Relaxed point defects in CdZn2Se3 (Cc)

Each is one defect in a periodic cell, named by the atoms that it adds and removes. Nearby atoms may have rearranged, and its site needn't be the most stable one. Unless it was free, the lattice is the bulk crystal's, which may come from another functional.

As in place of one Se atom (AsCd8Se23Zn16, charge +1), relaxed in r2SCAN+rVV10:
48
Lattice="-5.8618 6.1588 6.6665 -5.8618 -6.1588 6.6665 8.3075 6.1588 6.6794" pbc="T T T"
As 0.336 1.599 2.432
Cd -0.816 -0.874 3.337
Se -4.737 -2.843 5.63
Se -4.795 1.039 5.783
Se -1.087 3.242 5.813
Se -4.66 5.011 5.917
Se -1.138 -1.226 5.972
Se 2.486 4.968 5.957
Zn -2.547 -3.173 6.559
Cd -2.299 1.05 6.622
Zn -5.812 3.036 6.747
Zn 1.188 3.042 6.668
Zn -2.366 5.138 6.666
Zn 4.8 5.199 6.697
Se -3.156 -3.594 9.011
Se -6.027 -0.816 9.117
Se 1.334 2.957 9.105
Se -2.388 4.971 9.129
Se 4.906 5.249 9.144
Se -5.71 2.986 9.188
Se -2.224 0.995 9.253
Se 1.32 7.256 9.264
Zn 3.658 3.26 9.889
Zn -6.966 -2.851 10.037
Cd -3.574 -1.125 10.007
Zn 0.089 1.047 10.004
Zn -3.408 2.946 10.038
Cd 0.079 5.056 10.029
Zn 3.676 7.172 10.016
Zn -7.057 1.159 10.077
Zn -3.629 6.615 10.312
Zn 0.636 9.271 10.293
Se -0.034 1.026 12.431
Se -7.153 1.022 12.521
Se -3.364 3.171 12.491
Se 0.108 5 12.632
Se -3.646 7.069 12.635
Se 0.157 9.358 12.603
Cd 2.457 1.102 13.238
Cd -4.632 1.027 13.285
Zn -1.075 3.014 13.378
Zn -4.7 4.987 13.413
Zn 2.423 5.201 13.351
Cd -1.111 7.173 13.359
Se -0.937 2.934 15.825
Se -4.714 5.133 15.848
Se -1.036 7.38 15.967
Cd -2.159 5.118 16.635

Ge in place of one Se atom (Cd8GeSe23Zn16, charge -2), relaxed in r2SCAN+rVV10:
48
Lattice="-5.8618 6.1588 6.6665 -5.8618 -6.1588 6.6665 8.3075 6.1588 6.6794" pbc="T T T"
Se 0.036 1.186 2.644
Cd -1.067 -1.07 3.305
Se -4.791 1.007 5.72
Se -4.591 -2.926 5.768
Se -1.093 3.181 5.855
Se -4.652 5.009 5.921
Se -1.113 -1.153 5.957
Se 2.505 4.984 5.97
Cd -5.815 -5.054 6.693
Cd -2.358 1.048 6.733
Zn -5.816 2.996 6.696
Zn 1.219 3.04 6.669
Zn -2.322 5.127 6.664
Zn 4.804 5.121 6.711
Zn -5.856 -1.015 6.762
Ge -5.989 -0.983 9.078
Se -5.789 2.908 9.148
Se 1.326 2.956 9.135
Se -2.492 5.16 9.118
Se -2.192 -3.208 9.198
Se 4.716 5.155 9.157
Se 1.277 7.293 9.248
Se -2.214 1.142 9.349
Cd -3.666 -1.069 9.95
Cd 0.001 5.091 9.92
Zn -6.975 -2.872 9.998
Zn -7.004 0.886 10.007
Zn 0.093 1.047 10.028
Zn -3.497 3.101 9.987
Zn 3.62 3.143 10.015
Zn -3.504 7.221 10.002
Zn 3.604 7.191 9.971
Se -7.165 1.03 12.497
Se -0.006 1.003 12.486
Se -3.41 3.211 12.463
Se 0.116 4.981 12.519
Se -3.58 7.157 12.47
Se 0.185 9.359 12.487
Cd -4.653 1.019 13.27
Zn -1.097 3.042 13.335
Zn -4.658 5.129 13.35
Cd -1.062 7.175 13.323
Zn -8.193 3.035 13.413
Se -1.022 2.912 15.776
Se -4.723 5.156 15.811
Se -1.056 7.347 15.938
Cd -2.196 5.089 16.625
Zn -5.773 3.116 16.689

Ge in place of one Se atom (Cd8GeSe23Zn16, charge +2), relaxed in r2SCAN+rVV10:
48
Lattice="-5.8618 6.1588 6.6665 -5.8618 -6.1588 6.6665 8.3075 6.1588 6.6794" pbc="T T T"
Se 0.072 0.919 2.509
Cd -1.169 -1.29 3.292
Zn -1.42 2.523 3.382
Ge -0.911 4.006 5.521
Se -4.617 -3.02 5.846
Se -4.673 1.004 5.788
Se -1.071 -1.029 5.902
Se -4.456 4.854 5.906
Se 2.373 5.043 5.954
Cd -1.987 1.433 6.128
Zn -5.839 2.951 6.682
Zn 4.746 5.11 6.735
Zn -2.357 -2.849 6.799
Zn 1.676 2.979 6.934
Zn -2.331 5.59 6.879
Se -2.264 1.193 8.927
Se -5.771 2.744 9.118
Se -2.308 -3.133 9.216
Se 4.629 5.099 9.162
Se -2.462 5.178 9.22
Se 1.256 2.916 9.261
Se 1.187 7.292 9.343
Se -6.239 -1.324 9.896
Cd -3.497 -0.914 9.941
Zn -0.055 0.923 9.91
Zn -3.468 3.041 9.943
Zn 3.495 7.101 10.017
Zn -3.517 7.242 10.042
Zn 3.606 3.085 10.057
Cd 0.008 5.092 10.083
Zn -7.133 1.011 10.158
Se -0.057 0.901 12.38
Se -3.335 3.189 12.401
Se -3.575 7.144 12.487
Se 0.183 9.414 12.487
Se -7.13 1.336 12.572
Se 0.127 4.991 12.734
Zn 2.477 5.131 12.871
Cd 2.454 0.901 13.217
Zn -1.061 2.914 13.292
Zn -4.622 5.057 13.321
Cd -1.039 7.267 13.333
Cd -4.635 1.153 13.409
Se -1.132 2.806 15.741
Se -4.735 5.106 15.764
Se -1.076 7.274 15.961
Cd -2.251 5.028 16.612
Zn -5.843 3.153 16.695

Ge in place of one Se atom (Cd8GeSe23Zn16, charge +4), relaxed in r2SCAN+rVV10:
48
Lattice="-5.8618 6.1588 6.6665 -5.8618 -6.1588 6.6665 8.3075 6.1588 6.6794" pbc="T T T"
Cd -1.6 -1.558 3.615
Se -4.626 -2.809 5.846
Se -4.84 0.999 5.808
Se 2.194 1.018 5.827
Se -1.051 3.206 5.814
Se -4.608 5.014 6.035
Se 2.428 5.048 6.002
Se -1.098 -1.102 6.051
Zn -2.144 5.201 6.596
Zn -2.349 -3.085 6.734
Cd -2.383 1.109 6.651
Zn 1.248 3.095 6.698
Zn 4.739 5.144 6.688
Ge -4.927 5.467 8.544
Se -5.955 -0.9 9.122
Se 1.25 2.923 9.145
Se -5.679 3.036 9.086
Se -2.441 5.13 9.109
Se 4.557 5.234 9.121
Se -2.264 -3.141 9.161
Se -2.287 1.134 9.257
Se 1.221 7.395 9.294
Zn -0.014 1.045 10.04
Zn 3.499 3.234 10.041
Cd -3.505 -1.022 10.089
Zn -7.124 0.977 10.068
Cd 0.301 5.123 10.083
Zn 3.504 7.229 10.078
Zn -7.293 -2.54 10.175
Zn -3.37 3.02 10.188
Zn -2.907 7.223 10.277
Se -0.124 1.031 12.492
Se -7.106 1.119 12.475
Se 0.086 9.412 12.486
Se -3.381 3.257 12.559
Cd 2.401 1.165 12.709
Se 0.021 5.083 12.658
Zn 2.329 9.109 13.238
Cd -4.618 1.098 13.354
Zn -1.086 3.078 13.382
Zn -4.637 5.126 13.413
Zn 2.309 5.2 13.361
Cd -1.172 7.303 13.388
Se -1.012 2.91 15.848
Se -4.761 5.207 15.852
Se -1.085 7.422 16.018
Cd -2.25 5.125 16.446
Zn -5.819 3.206 16.708

Ge in place of one Se atom (Cd8GeSe23Zn16, charge +3, atomic moments summing to 0.5 μB), relaxed in r2SCAN+rVV10:
48
Lattice="-5.8618 6.1588 6.6665 -5.8618 -6.1588 6.6665 8.3075 6.1588 6.6794" pbc="T T T"
Cd -1.181 -1.317 3.316
Se -4.563 -2.752 5.773
Se -4.84 1.007 5.806
Se 2.183 1.035 5.81
Se -1.075 -1.107 5.897
Se -1.101 3.188 5.861
Se 2.442 5.041 5.981
Se -4.729 5.028 6.163
Cd -2.379 1.027 6.678
Zn 1.223 3.105 6.694
Zn -2.276 5.149 6.658
Zn 4.758 5.13 6.69
Ge -4.933 6.068 8.539
Se -2.192 -3.09 9.094
Se -5.954 -1.053 9.127
Se 1.28 2.969 9.146
Se 4.704 5.217 9.125
Se -5.768 2.726 9.152
Se -2.6 5.159 9.162
Se -2.243 1.167 9.283
Se 1.238 7.348 9.296
Zn 0.043 1.064 10.046
Zn 3.59 3.227 9.985
Cd -3.485 -1.004 10.054
Zn -7.095 0.912 10.055
Zn -3.533 3.004 10.12
Cd 0.205 5.122 10.095
Zn 3.538 7.147 10.068
Zn -7.313 -2.636 10.202
Zn -2.985 7.351 10.231
Se -7.155 1.011 12.488
Se -0.09 1.036 12.509
Se -3.412 3.223 12.526
Se 0.104 9.377 12.498
Se 0.026 5.053 12.679
Cd 2.415 1.312 12.868
Cd -4.663 1.07 13.344
Zn -8.144 3.07 13.299
Zn -1.135 3.059 13.391
Zn -4.66 5.111 13.369
Zn 2.339 5.194 13.365
Cd -1.184 7.279 13.404
Zn 2.331 9.075 13.4
Se -4.772 5.2 15.824
Se -1.068 2.916 15.874
Se -1.098 7.341 16.032
Cd -2.308 5.119 16.598
Zn -5.778 3.183 16.722

Ge in place of one Se atom (Cd8GeSe23Zn16, charge +1, atomic moments summing to 0.6 μB), relaxed in r2SCAN+rVV10:
48
Lattice="-5.8618 6.1588 6.6665 -5.8618 -6.1588 6.6665 8.3075 6.1588 6.6794" pbc="T T T"
Se 0.027 1.188 2.659
Cd -1.186 -1.064 3.36
Ge -0.826 3.74 5.64
Se -4.631 -2.888 5.822
Se -4.467 1.092 5.827
Se 1.564 4.606 5.876
Se -4.675 5.036 5.947
Se -1.092 -1.109 5.976
Cd -5.841 -5.037 6.678
Cd -1.746 1.354 6.676
Zn -5.758 2.967 6.672
Zn -2.397 5.369 6.658
Zn -2.38 -2.992 6.766
Zn 0.979 2.402 6.936
Zn 5.212 5.074 6.882
Se -5.993 -0.872 8.999
Se -5.765 2.98 9.129
Se -2.43 5.135 9.099
Se -2.245 -3.226 9.21
Se 4.595 5.129 9.165
Se -2.275 1.088 9.292
Se 1.275 2.824 9.288
Se 1.331 7.283 9.314
Zn -7.013 -2.909 9.808
Cd 0.058 5.073 9.946
Cd -3.569 -1.094 9.973
Zn -7.033 1.1 10.015
Zn -3.463 3.093 9.997
Zn -3.503 7.159 10.012
Zn 0.01 0.903 10.089
Zn 3.594 3.072 10.06
Zn 3.654 7.233 10.078
Se -0.054 0.971 12.526
Se -7.193 1.207 12.46
Se -3.371 3.065 12.46
Se -3.535 6.95 12.462
Se 0.207 9.295 12.478
Se 0.181 5.009 12.571
Zn 2.535 5.293 13.237
Zn -1.077 3.058 13.333
Zn -4.636 4.94 13.334
Cd -4.724 0.986 13.361
Cd -1.077 7.166 13.357
Se -1.006 2.969 15.785
Se -4.745 5.102 15.795
Se -1.041 7.31 15.963
Zn -5.784 3.096 16.667
Cd -2.266 5.103 16.667

Ge in place of one Se atom (Cd16GeSe47Zn32, atomic moments summing to 1.2 μB), relaxed in r2SCAN+rVV10:
96
Lattice="4.639 0 -13.3395 -14.1693 0 -0.0129 -7.0847 12.3176 -0.0064" pbc="T T T"
Zn -5.984 3.031 -13.317
Zn -9.527 5.126 -13.325
Zn -2.437 5.138 -13.308
Cd -5.989 7.246 -13.327
Zn -9.526 9.188 -13.318
Se -5.911 2.932 -10.867
Se 1.108 2.913 -10.94
Se -9.665 5.102 -10.879
Se -2.544 5.139 -10.869
Se -9.435 9.083 -10.867
Se -2.353 9.076 -10.899
Se -13.212 11.313 -10.905
Se -6.103 11.299 -10.906
Se -9.501 1.161 -10.76
Se -2.426 1.128 -10.749
Se -13.007 7.304 -10.74
Se -5.938 7.296 -10.707
Cd -3.608 11.236 -10.063
Zn -7.188 1.027 -9.994
Zn -0.114 0.997 -10.034
Zn -10.84 3.076 -9.98
Zn -3.615 3.117 -9.997
Cd -7.183 5.074 -9.989
Cd -0.053 5.08 -10.006
Zn -10.685 7.148 -10.026
Zn -3.609 7.169 -10.01
Zn -14.236 9.279 -10.012
Zn -7.141 9.285 -9.983
Cd -10.73 11.222 -10.036
Se -0.187 1.005 -7.58
Ge -10.533 3.274 -7.58
Se -10.748 7.176 -7.557
Se -3.673 7.18 -7.558
Se -14.122 9.39 -7.552
Se -7.28 1.044 -7.539
Se -3.489 3.218 -7.541
Se -7.039 9.391 -7.532
Se -14.136 5.007 -7.391
Se -7.034 4.999 -7.368
Se -17.702 11.16 -7.442
Se -10.632 11.166 -7.406
Cd -11.857 1.08 -6.789
Cd -4.79 1.077 -6.698
Zn -1.204 3.029 -6.658
Zn -4.715 5.148 -6.677
Cd -15.368 7.237 -6.687
Cd -8.251 7.215 -6.677
Zn -4.739 9.191 -6.663
Zn -15.392 11.309 -6.695
Zn -8.316 11.299 -6.681
Zn -11.846 5.22 -6.604
Zn -11.835 9.192 -6.647
Zn -8.37 3.092 -6.548
Se -1.112 2.937 -4.203
Se -11.922 5.164 -4.171
Se -4.83 5.168 -4.222
Se -11.74 9.106 -4.197
Se -4.655 9.101 -4.209
Se -15.495 11.307 -4.237
Se -8.398 11.309 -4.231
Se -11.765 1.177 -4.136
Se -4.688 1.166 -4.072
Se -8.168 2.947 -4.121
Se -15.302 7.324 -4.06
Se -8.23 7.32 -4.051
Zn -2.374 1.016 -3.351
Cd -13.011 11.27 -3.367
Cd -5.906 11.272 -3.393
Zn -9.459 1.018 -3.349
Zn -12.994 3.126 -3.334
Zn -5.875 3.157 -3.314
Cd -9.431 5.101 -3.301
Cd -2.352 5.101 -3.347
Zn -12.992 7.205 -3.305
Zn -5.906 7.181 -3.344
Zn -16.54 9.294 -3.32
Zn -9.448 9.297 -3.316
Se -9.588 1.01 -0.898
Se -2.488 1.006 -0.904
Se -12.909 3.222 -0.881
Se -5.844 3.226 -0.87
Se -13.11 7.167 -0.861
Se -6.019 7.156 -0.892
Se -16.457 9.385 -0.869
Se -9.37 9.385 -0.867
Se -20.033 11.167 -0.776
Se -16.482 5.002 -0.739
Se -9.402 5.019 -0.683
Se -12.952 11.159 -0.741
Cd -14.177 1.069 -0.041
Cd -7.1 1.064 -0.034
Zn -3.559 3.026 -0.037
Cd -17.706 7.222 -0.025
Zn -7.063 9.183 -0.018
Zn -17.724 11.302 -0.019
Zn -10.633 11.304 -0.016

Ge in place of one Se atom (Cd16GeSe47Zn32, charge -1, atomic moments summing to 0.6 μB), relaxed in r2SCAN+rVV10:
96
Lattice="4.639 0 -13.3395 -14.1693 0 -0.0129 -7.0847 12.3176 -0.0064" pbc="T T T"
Zn -6.007 3.035 -13.318
Zn -9.535 5.135 -13.309
Zn -2.467 5.145 -13.336
Cd -6.005 7.222 -13.339
Zn -9.541 9.202 -13.322
Zn -2.451 9.189 -13.337
Zn -13.096 11.302 -13.327
Zn -5.994 11.308 -13.343
Se -5.924 2.941 -10.863
Se 1.119 2.929 -10.928
Se -9.691 5.099 -10.869
Se -2.556 5.15 -10.888
Se -9.441 9.106 -10.877
Se -2.359 9.083 -10.884
Se -13.202 11.313 -10.884
Se -6.092 11.314 -10.893
Se -9.488 1.166 -10.757
Se -2.411 1.151 -10.727
Se -13.017 7.311 -10.74
Se -5.958 7.292 -10.718
Zn -7.192 1.025 -9.974
Zn -0.087 1.023 -9.99
Zn -3.628 3.137 -9.993
Cd -7.219 5.074 -9.974
Cd -0.07 5.084 -9.984
Zn -10.686 7.167 -10.017
Zn -3.628 7.173 -10.014
Zn -14.238 9.286 -9.992
Zn -7.145 9.293 -9.992
Cd -10.718 11.245 -10.015
Cd -3.592 11.264 -10.036
Zn -10.844 3.061 -9.87
Se -3.724 7.159 -7.567
Se -10.789 7.282 -7.573
Se -7.228 1.005 -7.534
Se -0.11 1.01 -7.545
Se -3.485 3.24 -7.543
Ge -10.566 3.363 -7.514
Se -14.132 9.385 -7.538
Se -7.058 9.371 -7.538
Se -7.097 4.948 -7.359
Se -14.17 5.055 -7.382
Se -17.687 11.08 -7.43
Se -10.603 11.214 -7.395
Cd -11.674 1.099 -6.869
Cd -4.758 1.102 -6.686
Zn -1.176 3.04 -6.685
Zn -4.782 5.137 -6.684
Zn -11.783 5.199 -6.712
Cd -15.419 7.241 -6.69
Cd -8.31 7.186 -6.705
Zn -4.777 9.156 -6.655
Zn -11.842 9.255 -6.659
Zn -15.383 11.306 -6.688
Zn -8.281 11.314 -6.686
Zn -8.43 2.96 -6.565
Se -11.772 1.185 -4.165
Se -1.116 2.939 -4.216
Se -11.983 5.211 -4.218
Se -4.851 5.156 -4.222
Se -11.761 9.122 -4.198
Se -4.68 9.097 -4.197
Se -15.504 11.325 -4.227
Se -8.397 11.308 -4.227
Se -4.689 1.169 -4.057
Se -8.178 2.932 -4.122
Se -15.333 7.343 -4.059
Se -8.253 7.306 -4.069
Zn -12.978 3.151 -3.368
Cd -9.504 5.078 -3.372
Cd -2.36 5.096 -3.362
Cd -13.021 11.278 -3.355
Cd -5.898 11.3 -3.384
Zn -9.494 1.036 -3.329
Zn -2.365 1.022 -3.347
Zn -5.9 3.146 -3.3
Zn -13.016 7.206 -3.305
Zn -5.935 7.171 -3.341
Zn -16.559 9.314 -3.323
Zn -9.46 9.29 -3.33
Se -9.595 1.008 -0.874
Se -2.48 1.009 -0.894
Se -12.922 3.23 -0.896
Se -5.85 3.228 -0.858
Se -13.13 7.18 -0.859
Se -6.034 7.166 -0.889
Se -16.475 9.389 -0.864
Se -9.387 9.378 -0.87
Se -20.038 11.16 -0.768
Se -16.487 5.004 -0.749
Se -9.42 5.008 -0.732
Se -12.957 11.177 -0.73
Cd -14.163 1.073 -0.022
Cd -7.109 1.077 -0.008
Zn -3.56 3.028 -0.018
Cd -17.721 7.216 -0.018
